Relaxed structures from a DFT study of the gas-phase ligand exchange Ir(CH2CHCH2)(CO)3 + Si2H6 → IrH(CO)3 + CH2CHCH2SiH2SiH3

They can include metastable forms and fragments. Learned potentials proposed many of the starting structures.

The products' complex (6 C, 11 H, 1 Ir, 3 O and 2 Si atoms, singlet), relaxed in ωB97X-D3(BJ):
23
pbc="F F F"
Ir -1.06 0.883 0.95
C -2.135 -0.767 0.067
H -2.959 -0.457 -0.582
H -2.409 -1.542 0.789
C -0.792 -0.757 -0.45
H -0.674 -0.377 -1.473
C 0.21 -1.846 -0.112
H 0.128 -2.657 -0.859
H -0.022 -2.29 0.869
C -2.299 1.499 2.324
O -3.024 1.792 3.151
C -1.597 2.069 -0.53
O -1.898 2.711 -1.418
C 0.643 1.74 1.31
O 1.639 2.238 1.551
Si 1.987 -1.234 -0.093
H 2.922 -2.379 -0.29
H -0.607 -0.207 2.055
H 2.32 -0.612 1.215
Si 2.346 0.295 -1.817
H 3.779 0.693 -1.884
H 1.53 1.528 -1.654
H 1.974 -0.323 -3.121

The products' complex (6 C, 11 H, 1 Ir, 3 O and 2 Si atoms, singlet), relaxed in ωB97X-D3(BJ):
23
pbc="F F F"
Ir 1.242 1.097 0.51
C -0.405 -1.648 0.414
H -0.441 -2.672 0
H -0.26 -1.763 1.501
C 0.755 -0.895 -0.212
H 0.711 -0.869 -1.307
C 2.071 -0.894 0.365
H 2.944 -0.923 -0.291
H 2.219 -1.404 1.323
C 0.497 0.737 2.299
O 0.073 0.517 3.331
C -0.155 2.286 -0.12
O -0.956 2.982 -0.536
C 2.762 2.182 1.066
O 3.684 2.795 1.335
Si -2.249 -0.235 -2.16
H -1.169 0.695 -2.581
H -3.562 0.409 -2.429
H -2.149 -1.465 -2.995
Si -2.064 -0.824 0.088
H -3.174 -1.763 0.423
H -2.226 0.378 0.951
H 1.851 1.278 -0.976

An intermediate (6 C, 11 H, 1 Ir, 3 O and 2 Si atoms, singlet), relaxed in ωB97X-D3(BJ):
23
pbc="F F F"
Ir -1.146 0.582 -0.285
C 0.393 -0.81 3.176
H 1.041 -0.431 3.972
H -0.498 -1.372 3.483
C 0.676 -0.602 1.886
H 1.579 -0.033 1.63
C -0.154 -1.063 0.73
H -0.907 -1.784 1.085
H 0.483 -1.607 0.016
C -1.851 1.119 1.498
O -2.2 1.431 2.529
C -2.49 -0.723 -0.887
O -3.193 -1.535 -1.255
C -1.713 2.115 -1.339
O -1.979 3.016 -1.979
Si 2.501 0.234 -1.667
H 2.909 -0.529 -0.456
H 3.38 -0.189 -2.792
H 2.744 1.68 -1.402
Si 0.25 -0.082 -2.139
H -0.041 0.681 -3.392
H 0.026 -1.518 -2.484
H 0.191 1.422 0.075
